Relaxed structures: amorphous SiO2/HfO2 with an oxide layer of 50% Ba and 50% Eu

Each slab has the added oxide between SiO2 below and HfO2 above. Learned potentials melted, quenched and relaxed it. DFT then relaxed only its middle, for up to 12 steps.

A slab (Ba4Eu4Hf24O106Si24), relaxed in r2SCAN:
162
Lattice="10.5 0 0 0 10.5 0 0 0 29" pbc="T T F"
O 4.016 4.548 5.052
O 9.2 5.596 5.123
O 5.059 8.904 5.132
O 1.372 5.433 5.171
O 3.246 7.139 5.231
O 6.581 5.103 5.258
O 7.426 7.683 5.297
O 5.934 2.507 5.415
O 7.062 10.428 5.37
O 8.515 2.015 5.519
O 2.529 9.743 5.51
Si 2.9 5.617 5.639
O 0.161 3.307 5.691
Si 5.436 4.038 5.723
Si 7.759 6.128 5.706
O 0.315 0.647 5.821
Si 0.003 4.905 5.845
Si 3.629 8.592 5.803
Si 6.535 8.962 5.798
Si 7.073 1.446 5.949
Si 9.963 1.967 6.221
Si 1.467 10.311 6.594
O 5.168 4.098 7.338
O 2.956 5.472 7.264
O 7.894 6.068 7.317
O 0.84 8.974 7.313
O 10.377 5.223 7.443
O 3.792 8.636 7.439
O 6.391 8.9 7.437
O 7.075 1.338 7.567
O 2.117 0.875 7.668
O 9.82 1.981 7.841
O 5.305 6.587 7.798
O 4.625 1.343 8.147
Si 4.356 5.309 8.062
Si 5.158 8.145 8.18
Si 9.157 5.873 8.296
Si 8.595 1.096 8.482
O 9.069 10.037 8.47
Si 10.266 8.872 8.584
O 9.627 7.382 8.741
Si 3.096 1.291 8.826
O 6.653 3.15 9.127
Si 5.71 1.814 9.315
O 2.591 2.759 9.407
O 8.755 4.774 9.435
O 4.148 4.962 9.616
O 5.289 8.525 9.758
O 8.627 1.906 9.916
O 0.591 9.199 9.919
O 2.862 0.19 9.991
O 6.312 0.47 10.015
Si 7.97 3.457 9.997
Si 3.648 3.598 10.362
O 4.794 2.46 10.536
Si 1.634 10.019 10.849
Si 5.94 9.592 10.879
O 7.537 3.657 11.525
O 0.84 0.653 11.661
O 7.209 9.201 11.736
O 3.097 3.988 11.792
O 2.326 8.895 11.802
O 4.732 9.937 11.976
O 10.054 3.832 12.181
Eu 1.364 2.708 12.317
Ba 8.667 0.658 12.629
Si 8.576 4.174 12.752
Si 3.626 9.062 12.771
O 8.104 5.662 13.064
Ba 5.342 5.197 13.19
O 4.218 7.681 13.371
O 8.223 3.11 13.938
O 3.018 9.672 14.201
O 2.084 6.134 14.32
Ba 9.763 7.203 14.298
O 1.909 2.403 14.383
O 9.681 9.933 14.571
Hf 2.752 7.715 15.106
Ba 6.191 8.668 15.205
O 4.304 4.006 15.291
O 10.15 4.867 15.327
Eu 1.86 4.304 15.523
O 6.79 4.979 15.669
Eu 2.69 0.862 15.769
Hf 8.601 3.845 15.842
O 7.462 0.239 16.066
O 9.663 2.164 16.128
O 1.073 8.088 16.119
O 4.851 0.558 16.218
Hf 9.503 0.167 16.341
O 6.522 2.651 16.333
Si 5.591 4.048 16.265
O 4.172 7.384 16.375
O 8.043 7.596 16.396
Si 6.27 1.096 16.782
O 0.928 0.651 17.046
O 1.902 3.282 17.519
O 5.168 4.354 17.778
O 9.256 3.978 17.859
O 9.572 9.193 17.939
Hf 0.829 7.939 18.102
O 2.58 9.127 18.126
Hf 0.163 2.4 18.152
O 5.927 8.57 18.229
O 2.208 6.51 18.256
Hf 7.942 7.766 18.286
O 6.441 0.93 18.369
Hf 4.046 7.627 18.419
O 9.069 1.172 18.468
O 9.816 6.734 18.815
O 7.383 6.051 19.155
Eu 2.591 4.569 19.341
O 4.109 0.809 19.521
Hf 5.86 4.676 19.63
Hf 9.165 4.936 19.579
O 4.471 6.146 19.6
Hf 5.74 10.138 19.628
O 0.824 1.067 19.693
Hf 9.614 10.299 19.699
Hf 2.466 10.376 19.718
O 0.434 3.79 19.903
O 0.712 8.934 20.041
O 7.784 9.199 20.016
O 4.121 8.85 20.147
O 4.303 3.531 20.207
O 7.633 3.701 20.162
O 5.924 4.87 21.75
O 9.422 4.868 21.749
O 2.422 4.868 21.75
O 2.421 10.121 21.762
O 5.924 10.119 21.76
O 9.421 10.12 21.765
O 2.422 2.34 21.949
O 5.92 2.341 21.95
O 9.421 2.341 21.951
O 2.422 7.594 21.954
O 5.921 7.593 21.953
O 9.422 7.593 21.955
Hf 0.672 3.455 22.231
Hf 4.171 3.454 22.233
Hf 7.67 3.455 22.232
Hf 0.672 8.708 22.247
Hf 4.173 8.706 22.244
Hf 7.672 8.707 22.245
Hf 2.421 0.871 23.344
Hf 5.921 0.869 23.343
Hf 9.42 0.873 23.345
Hf 2.421 6.116 23.336
Hf 5.921 6.116 23.336
Hf 9.421 6.115 23.336
O 0.671 4.82 23.706
O 4.173 4.82 23.707
O 7.674 4.821 23.706
O 0.673 10.075 23.721
O 4.176 10.072 23.718
O 7.67 10.074 23.721
O 0.672 2.016 23.761
O 4.17 2.014 23.764
O 7.669 2.016 23.762
O 0.672 7.26 23.765
O 4.17 7.26 23.766
O 7.669 7.261 23.765

A slab (Ba4Eu4Hf24O106Si24), relaxed in r2SCAN:
162
Lattice="10.5 0 0 0 10.5 0 0 0 30" pbc="T T F"
O 6.726 3.791 5.448
O 4.233 2.712 5.518
O 1.91 1.123 5.908
O 9.252 4.657 5.944
Si 5.255 3.833 6.133
O 4.84 5.424 6.112
O 0.233 6.815 6.261
O 0.331 9.541 6.283
Si 3.357 1.663 6.434
Si 7.985 3.82 6.476
O 4.16 0.255 6.662
O 8.543 8.26 6.737
O 8.288 2.269 6.795
Si 10.364 5.351 6.9
Si 10.164 8.204 6.896
Si 1.011 0.326 7.009
O 1.026 4.237 7.043
O 6.202 9.382 7.136
O 4.175 7.852 7.268
Si 4.406 6.244 7.478
Si 4.647 9.438 7.515
O 10.489 1.35 7.714
O 2.946 2.609 7.715
O 5.408 3.419 7.73
Si 7.622 9.087 7.79
O 7.623 4.59 7.866
O 3.037 5.492 7.868
Si 8.918 1.454 8.033
Si 2.288 4.052 8.044
O 8.337 10.475 8.127
O 1.908 10.267 8.233
O 9.9 5.67 8.432
O 10.433 8.205 8.511
Si 6.268 4.406 8.719
O 5.475 5.844 8.686
O 4.267 9.809 9.056
O 7.386 8.302 9.175
O 8.599 2.178 9.43
Si 10.288 6.881 9.438
O 1.894 4.067 9.621
Si 2.719 10.169 9.602
O 1.239 6.594 10.032
O 6.608 3.8 10.176
O 2.607 1.083 10.413
O 9.114 6.933 10.541
O 1.879 9.133 10.539
Si 8.31 8.344 10.596
Si 7.94 2.926 10.678
Si 1.94 5.3 10.739
O 9.552 9.425 10.861
O 3.369 5.562 11.325
O 0.314 2.43 11.409
O 8.857 4.032 11.407
Si 0.581 9.292 11.581
Si 1.647 1.551 11.654
O 7.53 1.811 11.75
O 0.835 4.957 11.912
O 7.352 8.19 11.891
Si 10.294 3.773 12.163
Ba 5.573 5.593 12.191
O 1.037 0.196 12.328
O 5.167 2.296 12.573
O 2.55 2.466 12.62
O 0.588 8.187 12.704
O 6.089 10.312 12.7
Si 6.482 1.367 12.899
Si 6.405 8.776 13.142
O 5.084 7.886 13.234
Si 3.859 2.264 13.55
O 10.046 3.757 13.755
Ba 2.804 8.874 14.117
Ba 9.487 7.052 14.266
O 3.66 0.892 14.421
O 6.93 1.635 14.419
O 6.951 5.722 14.541
O 7.232 8.723 14.545
O 4.042 3.379 14.712
O 1.206 2.104 15.695
Eu 6.408 3.639 15.689
Hf 10.44 3.55 15.682
O 1.021 7.961 15.822
Hf 6.332 7.066 15.92
Eu 6.559 0.057 16.164
Hf 3.104 1.978 16.203
O 0.531 5.408 16.213
O 5.087 8.689 16.198
O 8.637 3.357 16.368
O 5.276 1.895 16.728
O 5.455 5.41 16.705
Si 1.272 6.761 16.849
O 7.995 7.441 16.889
O 8.474 0.337 17.222
O 2.827 6.58 17.281
O 3.184 0.518 17.545
O 3.182 3.358 17.683
Eu 3.976 8.837 18.146
Ba 9.024 5.25 18.266
O 0.442 7.109 18.277
O 0.253 3.207 18.372
Hf 4.085 5.187 18.353
Eu 9.263 8.954 18.394
O 5.586 10.493 18.525
O 0.354 0.096 18.56
Hf 9.359 1.6 18.612
O 5.108 6.968 18.627
Hf 4.442 1.779 18.743
O 5.373 3.613 18.744
O 8.038 2.947 19.215
O 2.461 5.268 19.67
O 7.521 8.434 19.661
O 8.433 0.308 19.825
O 2.41 8.745 19.801
O 2.659 1.737 19.958
Hf 1.284 3.502 20.034
Hf 1.413 0.05 20.166
O 7.554 5.474 20.163
Hf 1.275 7.018 20.191
Hf 6.257 6.991 20.233
Hf 6.624 10.249 20.224
Hf 6.607 3.72 20.276
O 5.532 1.691 20.561
O 0.094 1.789 20.611
O 0.118 5.231 20.611
O 10.492 8.635 20.609
O 5.073 5.251 20.671
O 5.204 8.767 20.709
O 1.181 3.49 22.286
O 6.431 3.492 22.285
O 1.179 6.98 22.287
O 6.43 6.982 22.287
O 1.177 10.481 22.283
O 6.427 10.486 22.282
O 3.903 3.482 22.486
O 9.152 3.484 22.48
O 3.901 6.98 22.486
O 9.151 6.983 22.483
O 3.899 10.478 22.48
O 9.15 10.484 22.474
Hf 5.013 1.73 22.767
Hf 10.265 1.734 22.765
Hf 5.018 5.232 22.773
Hf 10.268 5.233 22.77
Hf 5.013 8.73 22.769
Hf 10.264 8.733 22.766
Hf 2.429 3.48 23.873
Hf 7.679 3.482 23.869
Hf 2.427 6.978 23.874
Hf 7.679 6.983 23.872
Hf 2.426 10.476 23.87
Hf 7.678 10.482 23.865
O 1.131 1.734 24.239
O 6.382 1.736 24.239
O 1.134 5.233 24.247
O 6.385 5.235 24.248
O 1.13 8.73 24.242
O 6.383 8.737 24.24
O 3.571 1.725 24.292
O 8.823 1.73 24.29
O 3.577 5.228 24.299
O 8.827 5.231 24.293
O 3.572 8.73 24.297
O 8.823 8.736 24.291

A slab (Ba4Eu4Hf24O106Si24), relaxed in r2SCAN:
162
Lattice="10.5 0 0 0 10.5 0 0 0 30" pbc="T T F"
O 2.177 1.953 5.234
O 4.917 3.121 5.496
O 10.025 1.533 5.652
O 7.594 2.522 5.748
O 1.139 9.95 5.754
O 7.888 10.375 5.881
Si 1.027 1.058 6.012
Si 3.613 2.255 6.007
O 4.228 0.771 6.181
Si 8.544 1.323 6.296
Si 6.32 3.353 6.333
O 6.665 4.953 6.34
O 7.317 7.693 6.278
O 0.892 7.412 6.492
O 9.104 5.886 6.613
O 3.289 8.769 6.632
O 0.946 4.78 6.835
Si 1.653 8.799 6.801
Si 7.544 6.204 6.92
Si 7.343 9.203 6.881
Si 0.102 6.146 7.142
Si 4.272 9.977 7.15
O 3.107 3.1 7.307
O 5.803 9.532 7.272
O 1.308 1.248 7.617
O 6.145 2.661 7.811
Si 2.081 4.221 7.842
O 8.712 1.345 7.941
O 3.034 5.487 8.198
O 8.376 9.32 8.161
O 1.35 9.315 8.342
O 3.615 0.023 8.535
O 7.179 6.339 8.499
Si 2.012 0.276 8.729
O 10.498 6.438 8.722
Si 8.544 0.18 9.065
O 5.32 4.485 9.157
O 1.539 3.744 9.305
Si 5.932 3.013 9.391
Si 4.132 5.485 9.366
O 4.768 6.981 9.44
Si 6.41 6.907 9.832
O 7.249 0.401 9.995
O 9.188 4.747 9.996
O 1.63 0.872 10.137
O 9.791 10.403 10.075
O 4.833 2.109 10.173
O 7.277 3.094 10.237
Si 10.022 6.098 10.262
O 6.723 8.418 10.257
O 9.757 2.371 10.638
Si 1.882 4.42 10.749
O 3.366 5.088 10.736
Si 0.138 1.069 10.812
Si 8.655 3.557 10.953
O 0.968 5.723 11.011
O 6.432 5.973 11.146
Si 6.693 9.81 11.071
Ba 2.956 8.107 11.244
O 9.348 7.053 11.324
O 5.119 10.211 11.349
Si 4.816 1.35 11.632
O 1.748 3.372 11.935
O 3.28 1.251 12.224
O 0.658 0.968 12.351
O 7.581 9.835 12.418
O 8.642 3.953 12.494
O 4.367 6.923 12.649
O 5.84 1.906 12.666
Si 5.835 6.309 12.691
Si 1.93 1.998 12.784
O 6.899 7.496 13.126
Eu 8.771 6.079 13.427
O 6.319 5.116 13.625
Si 7.392 8.913 13.793
O 1.857 2.19 14.33
Eu 6.761 3.012 14.43
O 8.811 8.515 14.468
Ba 3.909 0.123 14.803
Ba 10.207 0.276 14.809
O 6.313 9.481 14.797
O 10.226 6.056 14.998
O 8.519 1.957 15.314
O 5.069 2.144 15.465
Ba 1.74 4.613 15.576
O 1.729 10.411 16.24
O 3.828 8.422 16.316
O 7.381 6.464 16.384
O 6.911 3.515 16.747
Eu 9.541 7.408 16.658
Eu 5.964 8.221 16.722
O 0.157 3.108 17.128
O 3.05 3.092 17.234
Hf 8.49 2.074 17.3
O 3.698 0.695 17.488
O 10.003 0.662 17.461
O 6.832 0.866 17.511
Hf 1.627 1.505 17.51
Hf 5.129 2.206 17.452
Hf 2.923 9.307 17.835
O 1.093 8.036 17.896
Hf 6.999 5.138 17.991
O 5.486 6.584 18.213
O 1.595 5.322 18.333
O 8.944 6.111 18.344
O 8.51 8.909 18.421
O 5.12 3.999 18.504
O 5.182 9.207 18.615
O 8.493 3.606 18.692
Hf 10.414 4.093 18.936
O 1.54 0.102 18.967
Hf 3.172 4.122 18.996
O 1.553 2.771 19.345
Hf 10.103 10.155 19.281
Hf 6.669 10.456 19.381
O 5.328 1.475 19.521
O 8.545 1.005 19.599
O 3.135 8.229 19.629
Hf 1.475 7.064 19.66
Hf 5.061 7.453 19.916
Hf 8.507 7.336 19.966
O 6.984 5.782 20.114
O 10.437 5.701 20.221
O 3.399 5.802 20.151
O 10.334 8.319 20.218
O 6.834 8.468 20.348
O 10.25 3.227 20.926
O 3.421 3.318 20.901
O 6.876 3.16 21.144
O 10.49 0.662 21.238
O 6.806 0.636 21.341
O 3.3 0.892 21.39
Hf 1.658 2.135 21.483
Hf 5.114 2.154 21.477
Hf 8.552 2.166 21.486
O 1.603 6.631 21.9
O 5.105 6.631 21.894
O 8.617 6.627 21.899
Hf 3.375 5.097 22.097
Hf 6.88 5.095 22.096
Hf 10.375 5.094 22.098
O 1.624 4.108 22.595
O 5.125 4.111 22.594
O 8.623 4.104 22.604
O 1.608 9.202 22.576
O 5.113 9.203 22.565
O 8.608 9.198 22.579
Hf 3.355 10.303 23.114
Hf 6.856 10.302 23.125
Hf 10.354 10.3 23.124
O 1.613 1.138 23.279
O 5.112 1.138 23.281
O 8.615 1.134 23.297
Hf 1.61 7.534 23.705
Hf 5.111 7.539 23.7
Hf 8.614 7.53 23.707
O 3.364 6.283 23.837
O 6.865 6.285 23.835
O 10.365 6.279 23.844
O 3.366 8.725 24.417
O 6.854 8.723 24.425
O 10.36 8.72 24.425

A slab (Ba4Eu4Hf24O106Si24), relaxed in r2SCAN:
162
Lattice="10.5 0 0 0 10.5 0 0 0 29" pbc="T T F"
O 7.251 0.693 5.122
O 4.544 0.043 5.206
O 0.292 7.362 5.153
O 9.718 9.804 5.238
O 3.735 7.748 5.347
O 1.915 9.595 5.278
O 5.562 2.706 5.596
O 0.119 4.393 5.571
Si 0.486 8.895 5.723
Si 3.477 9.357 5.728
Si 5.759 1.071 5.759
Si 8.717 0.44 5.854
O 9.642 1.796 5.853
O 4.323 5.068 5.853
Si 0.344 5.976 6.05
Si 3.5 6.407 6.309
Si 5.507 4.121 6.468
O 1.92 6.02 6.527
Si 10.071 3.192 6.565
O 6.832 5.11 6.599
O 9.479 6.137 6.979
O 8.721 3.647 7.33
O 8.28 10.356 7.326
O 5.866 0.78 7.355
O 0.529 8.757 7.357
O 3.595 9.379 7.357
Si 8.234 5.179 7.467
O 4.152 6.838 7.736
O 6.113 8.684 7.742
O 0.654 3.058 7.781
O 5.189 3.599 7.976
Si 6.819 10.139 8.009
Si 4.563 8.34 8.161
O 0.574 0.648 8.353
Si 0.458 9.596 8.729
O 7.97 5.823 8.934
Si 0.445 2.092 9.072
Si 5.531 3.391 9.505
O 9.461 2.232 9.64
O 1.728 8.981 9.554
O 9.676 9.082 9.584
O 6.844 10.384 9.586
O 4.359 8.549 9.753
O 4.736 2.03 9.888
O 7.08 3.159 9.883
O 4.899 4.627 10.331
O 1.442 2.295 10.359
Eu 8.317 7.517 10.374
Si 3.003 9.105 10.459
Si 8.371 2.682 10.73
O 3.168 0.154 10.817
Si 6.974 0.045 11.183
Si 4.281 1.239 11.174
O 7.975 1.272 11.528
O 6.523 6.35 11.659
Si 5.442 5.133 11.766
O 7.391 9.154 11.8
O 5.518 0.455 11.876
Si 1.87 2.707 11.87
O 8.996 3.618 11.86
O 1.939 4.332 11.864
O 2.912 8.311 11.86
O 3.477 2.221 12.212
O 6.146 3.974 12.614
O 4.13 5.76 12.563
O 9.034 7.155 12.605
Si 2.674 5.212 13.014
O 0.554 8.764 13.101
O 1.205 2.068 13.194
Eu 7.958 5.117 13.184
Si 2.025 8.119 13.202
O 1.771 6.52 13.348
Ba 5.555 8.156 13.35
Si 9.723 8.04 13.766
Ba 9.269 1.322 13.895
O 2.664 4.357 14.368
O 2.913 8.746 14.381
Eu 3.19 1.815 14.657
O 9.125 9.281 14.678
O 6.586 6.027 14.756
O 8.319 3.705 14.964
O 6.928 1.212 15.054
O 9.963 7.044 15.057
O 4.802 3.101 15.21
Ba 0.235 4.632 15.568
Hf 6.633 3.091 15.805
O 6.613 8.607 15.834
O 4.311 10.367 15.993
O 4.284 7.069 16.213
O 2.183 2.811 16.361
Eu 3.716 4.772 16.378
Hf 3.165 8.717 16.435
Hf 6.45 6.761 16.51
Hf 6.387 10.448 16.46
Hf 9.703 8.492 16.559
O 1.163 8.747 16.575
O 10.169 2.338 17.007
O 6.058 4.746 17.184
O 8.442 10.059 17.347
O 6.318 1.872 17.424
O 8.486 6.867 17.38
Si 1.188 2.222 17.522
O 1.875 5.557 17.467
O 1.793 0.72 17.764
O 5.716 10.074 18.428
O 5.652 7.004 18.49
O 3.865 3.925 18.588
O 3.344 8.828 18.662
O 10.056 8.508 18.783
O 1.242 3.113 18.91
Hf 5.585 1.583 19.236
Ba 9.002 3.211 19.313
Hf 2.087 4.901 19.26
Hf 5.471 4.992 19.269
Hf 8.843 10.031 19.336
Hf 8.91 6.92 19.354
Hf 2.094 10.219 19.378
O 6.419 3.285 19.575
Hf 5.41 8.56 19.576
O 7.527 8.489 19.759
O 0.123 0.462 19.917
O 3.712 0.794 19.933
O 0.112 5.841 19.859
O 7.38 5.762 19.95
O 7.362 0.861 19.952
O 3.738 5.991 20.01
O 1.978 4.581 21.556
O 5.478 4.579 21.554
O 8.975 4.582 21.557
O 1.98 9.832 21.553
O 5.477 9.828 21.555
O 8.975 9.831 21.552
O 1.978 1.858 21.749
O 5.477 1.855 21.749
O 8.977 1.857 21.748
O 1.977 7.106 21.747
O 5.477 7.104 21.748
O 8.976 7.106 21.748
Hf 0.227 0.744 22.035
Hf 3.727 0.741 22.04
Hf 7.227 0.741 22.039
Hf 0.226 5.992 22.04
Hf 3.726 5.99 22.037
Hf 7.226 5.99 22.04
Hf 1.979 3.327 23.14
Hf 5.478 3.325 23.137
Hf 8.977 3.326 23.139
Hf 1.978 8.577 23.136
Hf 5.477 8.574 23.138
Hf 8.977 8.577 23.135
O 0.227 4.62 23.512
O 3.728 4.618 23.51
O 7.225 4.617 23.512
O 0.226 9.87 23.505
O 3.726 9.867 23.512
O 7.228 9.868 23.511
O 0.227 2.178 23.564
O 3.727 2.177 23.566
O 7.228 2.176 23.565
O 0.227 7.429 23.563
O 3.726 7.426 23.562
O 7.227 7.426 23.564

A slab (Ba4Eu4Hf24O106Si24), relaxed in r2SCAN:
162
Lattice="10.5 0 0 0 10.5 0 0 0 30" pbc="T T F"
O 6.674 5.241 5.473
O 9.338 4.465 5.614
O 5.724 2.921 5.717
O 8.583 6.984 5.703
O 5.652 0.36 5.847
O 3.814 4.537 5.928
O 0.122 8.522 5.945
O 7.84 9.416 5.941
O 0.932 2.723 5.99
Si 8.158 5.497 6.103
O 5.369 8.294 6.093
O 1.144 0.239 6.188
Si 5.435 4.437 6.172
O 3.397 1.702 6.28
O 3.029 6.829 6.309
Si 9.041 8.372 6.359
Si 5.002 1.686 6.463
Si 6.322 9.556 6.507
Si 0.051 3.935 6.568
Si 1.845 1.586 6.69
O 1.177 5.092 6.79
O 2.973 9.179 6.834
Si 1.333 9.261 6.792
Si 2.759 5.348 6.891
Si 4.019 7.942 6.925
O 5.596 4.886 7.734
O 8.157 5.403 7.73
O 5.412 1.902 8.009
O 9.838 3.473 7.962
O 8.956 8.503 7.981
O 6.14 9.698 8.125
O 1.737 1.59 8.31
O 0.969 8.95 8.348
O 4.577 7.365 8.362
O 3.217 5.222 8.474
Si 8.679 4.283 8.781
Si 4.744 5.787 8.787
O 9.903 0.354 9.043
Si 9.995 9.21 8.993
O 7.448 3.324 9.239
Si 6.194 2.31 9.38
Si 0.929 1.012 9.605
Si 6.02 9.959 9.731
O 6.699 0.917 10.015
O 9.299 4.967 10.099
O 5.019 5.527 10.326
O 4.501 9.957 10.303
O 9.676 8.429 10.368
O 1.843 10.386 10.359
O 5.2 2.925 10.485
O 6.999 8.943 10.48
O 0.8 2.265 10.613
Ba 1.3 6.31 10.584
O 2.871 4.073 10.832
Si 3.091 9.584 11.121
Si 4.474 4.202 11.188
O 7.701 6.68 11.207
O 2.936 8.007 11.223
Si 8.243 8.226 11.221
Si 1.773 3.115 11.647
Si 8.75 5.483 11.599
O 9.95 6.266 12.343
O 2.8 2.149 12.426
O 0.869 4.125 12.441
O 8.261 4.305 12.566
O 8.544 8.851 12.642
O 4.839 4.411 12.703
O 3.117 10.132 12.672
Ba 6.543 2.453 13.512
Si 2.806 0.98 13.561
Ba 4.644 6.797 13.733
Eu 9.971 4.787 14.107
O 1.305 1.042 14.226
O 3.991 1.155 14.626
Hf 8.407 8.797 14.602
O 7.345 10.426 14.745
O 6.761 7.695 15.03
O 1.113 3.652 15.147
O 9.201 6.655 15.278
Si 0.669 2.081 15.38
O 9.535 2.07 15.374
O 6.897 4.649 15.414
O 9.604 9.732 15.871
O 6.504 1.853 16.007
O 4.093 8.274 15.998
O 3.645 5.662 16.099
Eu 5.147 10.319 16.154
Hf 7.534 6.299 16.265
Hf 8.349 0.73 16.549
O 1.442 1.722 16.747
Eu 2.756 3.652 16.868
Si 4.134 6.956 16.968
Hf 6.523 3.474 17.09
Ba 1.492 9.732 17.315
O 6.997 9.83 17.271
O 5.681 6.58 17.513
O 4.76 3.298 17.914
O 7.758 5.032 17.875
O 7.888 2.387 18.042
O 3.974 0.104 18.063
O 3.131 7.266 18.226
O 9.197 0.087 18.466
O 8.436 7.479 18.586
O 10.082 4.007 18.89
O 2.604 4.09 18.941
Hf 7.406 9.476 19.173
Hf 6.866 6.357 19.349
Hf 8.388 3.599 19.561
O 0.781 8.711 19.728
O 6.249 0.407 19.821
O 1.246 1.242 19.765
O 6.3 4.4 19.791
O 6.128 8.085 19.78
Hf 4.361 3.886 19.931
Hf 4.335 0.25 19.981
Hf 2.543 7.302 20.093
Hf 9.863 7.289 20.142
Hf 10.197 0.259 20.181
O 0.944 6.119 20.206
Eu 1.036 3.433 20.305
O 3.745 2.11 20.627
O 8.502 5.687 20.591
O 9.078 2.026 20.659
O 3.66 5.662 20.676
O 3.411 9.07 20.668
O 8.835 9.087 20.706
O 4.872 0.309 22.309
O 10.124 0.318 22.314
O 4.866 3.813 22.304
O 10.117 3.827 22.311
O 4.874 7.308 22.312
O 10.126 7.332 22.321
O 2.343 0.316 22.506
O 7.593 0.317 22.509
O 2.337 3.816 22.497
O 7.59 3.822 22.504
O 2.344 7.318 22.509
O 7.595 7.321 22.516
Hf 3.453 2.067 22.786
Hf 8.703 2.071 22.791
Hf 3.457 5.565 22.787
Hf 8.707 5.571 22.8
Hf 3.459 9.066 22.793
Hf 8.711 9.071 22.805
Hf 0.87 0.32 23.898
Hf 6.119 0.314 23.897
Hf 0.869 3.819 23.894
Hf 6.115 3.815 23.892
Hf 0.875 7.321 23.904
Hf 6.12 7.313 23.9
O 2.013 2.07 24.316
O 4.818 2.066 24.263
O 7.26 2.067 24.316
O 10.069 2.078 24.265
O 2.019 5.565 24.315
O 4.822 5.558 24.266
O 7.265 5.564 24.325
O 10.076 5.575 24.274
O 2.018 9.071 24.321
O 4.823 9.062 24.27
O 7.265 9.067 24.327
O 10.075 9.079 24.285

A slab (Ba4Eu4Hf24O106Si24), relaxed in r2SCAN:
162
Lattice="10.5 0 0 0 10.5 0 0 0 29" pbc="T T F"
O 9.456 5.36 5.045
O 4.896 7.964 5.041
O 6.75 5.894 5.067
O 4.37 0.25 5.341
O 0.571 7.324 5.341
O 1.628 4.806 5.427
O 2.514 9.02 5.443
O 4.18 5.397 5.499
Si 5.356 6.507 5.66
O 6.089 2.103 5.808
O 3.513 2.834 5.786
Si 0.357 5.767 5.78
Si 4.083 9.208 5.765
O 0.042 10.028 5.795
Si 8.049 5.33 5.872
Si 1.043 8.726 6.002
Si 3.06 4.377 6.1
Si 4.574 1.642 6.159
O 7.927 3.803 6.38
O 8.487 1.21 6.577
Si 7.349 2.369 6.789
Si 9.803 0.37 6.999
O 8.207 6.273 7.192
O 5.62 6.753 7.243
O 4.476 9.098 7.346
O 0.142 5.611 7.401
O 1.114 8.47 7.594
O 0.369 1.413 7.704
O 2.906 4.525 7.723
O 4.504 1.344 7.764
O 9.441 9.755 8.128
Si 4.758 7.742 8.18
O 6.78 2.412 8.325
Si 9.351 6.058 8.306
O 3.315 7.041 8.346
Si 0.017 8.71 8.752
Si 5.663 1.412 8.912
Si 2.946 5.595 8.945
O 9.597 7.421 9.087
Si 0.296 1.835 9.344
O 1.123 3.23 9.309
O 9.409 4.863 9.354
O 6.336 10.497 9.433
O 5.455 7.62 9.642
O 1.546 5.656 9.803
Si 0.394 4.526 9.962
O 4.138 5.28 10.038
O 9.366 2.205 10.084
O 0.797 8.94 10.111
O 1.125 0.91 10.429
O 5.189 1.803 10.434
Si 4.885 6.571 10.791
Si 5.811 0.287 10.991
O 4.433 9.96 11.213
Si 0.887 10.02 11.319
O 7.735 4.123 11.402
Si 9.063 3.184 11.451
O 10.45 4.153 11.464
O 3.657 7.394 11.479
Ba 3.06 2.997 11.803
O 6.019 6.072 11.79
Si 3.688 8.871 12.174
O 2.167 9.493 12.187
O 6.719 0.224 12.281
O 10.128 9.941 12.257
Si 7.296 5.268 12.532
O 9.076 2.423 12.817
O 8.508 6.247 12.884
Ba 0.376 6.977 12.884
O 2.092 4.894 13.053
O 4.487 2.368 13.61
O 4.426 8.78 13.565
Eu 8.942 0.525 13.855
O 6.743 4.674 13.939
Eu 5.154 0.406 14.163
Si 2.42 4.856 14.624
O 7.068 1.421 14.989
O 0.142 1.541 14.967
O 3.847 5.513 14.978
Ba 5.884 7.197 15.184
O 2.444 3.364 15.33
Eu 5.202 3.678 15.302
Ba 9.195 3.804 15.33
O 1.106 5.687 15.258
O 3.073 0.116 15.403
O 0.099 8.442 15.487
O 8.679 10.145 16.012
Hf 1.759 1.589 16.079
O 5.631 9.852 16.114
Si 10.049 9.515 16.623
Hf 0.607 6.862 16.74
Hf 7.082 0.752 16.894
O 5.824 5.337 16.89
O 5.587 2.241 17.069
Hf 3.801 9.701 17.073
O 0.673 0.05 17.222
O 9.428 5.846 17.179
O 8.309 2.437 17.318
O 2.204 8.21 17.325
O 3.229 0.997 17.695
O 9.643 8.446 17.82
O 1.306 2.504 17.881
O 5.088 7.896 18.009
O 1.487 6.017 18.388
O 5.552 0.102 18.571
Hf 5.243 5.834 18.628
O 8.406 0.239 18.653
Hf 4.949 2.157 18.921
O 4.194 4.1 18.897
Hf 8.993 5.764 19.127
Hf 1.69 0.643 19.155
Hf 8.775 2.245 19.177
Hf 1.892 7.864 19.323
O 3.189 9.533 19.29
Eu 1.817 3.991 19.386
O 9.772 4.037 19.362
O 7.045 5.775 19.405
Hf 5.26 8.991 19.681
Hf 9.07 9.214 19.68
O 0.597 9.472 19.715
O 6.857 2.199 19.851
O 7.168 8.451 19.936
O 0.065 1.615 19.986
O 3.222 1.854 19.995
O 3.66 7.045 19.966
O 10.254 7.129 19.964
O 1.757 0.306 21.551
O 5.267 0.307 21.552
O 8.758 0.305 21.555
O 1.757 5.557 21.551
O 5.264 5.557 21.553
O 8.758 5.554 21.555
O 1.756 2.83 21.744
O 5.259 2.832 21.745
O 1.759 8.081 21.743
O 5.261 8.082 21.747
O 8.759 8.08 21.749
O 8.756 2.83 21.751
Hf 0.006 1.715 22.038
Hf 3.509 1.717 22.035
Hf 7.008 1.714 22.04
Hf 0.008 6.966 22.037
Hf 3.509 6.967 22.035
Hf 7.01 6.965 22.039
Hf 1.758 4.301 23.133
Hf 5.259 4.301 23.135
Hf 8.757 4.301 23.138
Hf 1.76 9.551 23.133
Hf 5.262 9.551 23.136
Hf 8.76 9.55 23.138
O 0.009 0.343 23.51
O 3.51 0.344 23.503
O 7.009 0.341 23.514
O 0.007 5.593 23.509
O 3.507 5.593 23.505
O 7.008 5.591 23.512
O 0.009 3.153 23.562
O 3.506 3.153 23.559
O 7.005 3.151 23.565
O 0.011 8.403 23.561
O 3.509 8.403 23.56
O 7.01 8.4 23.564
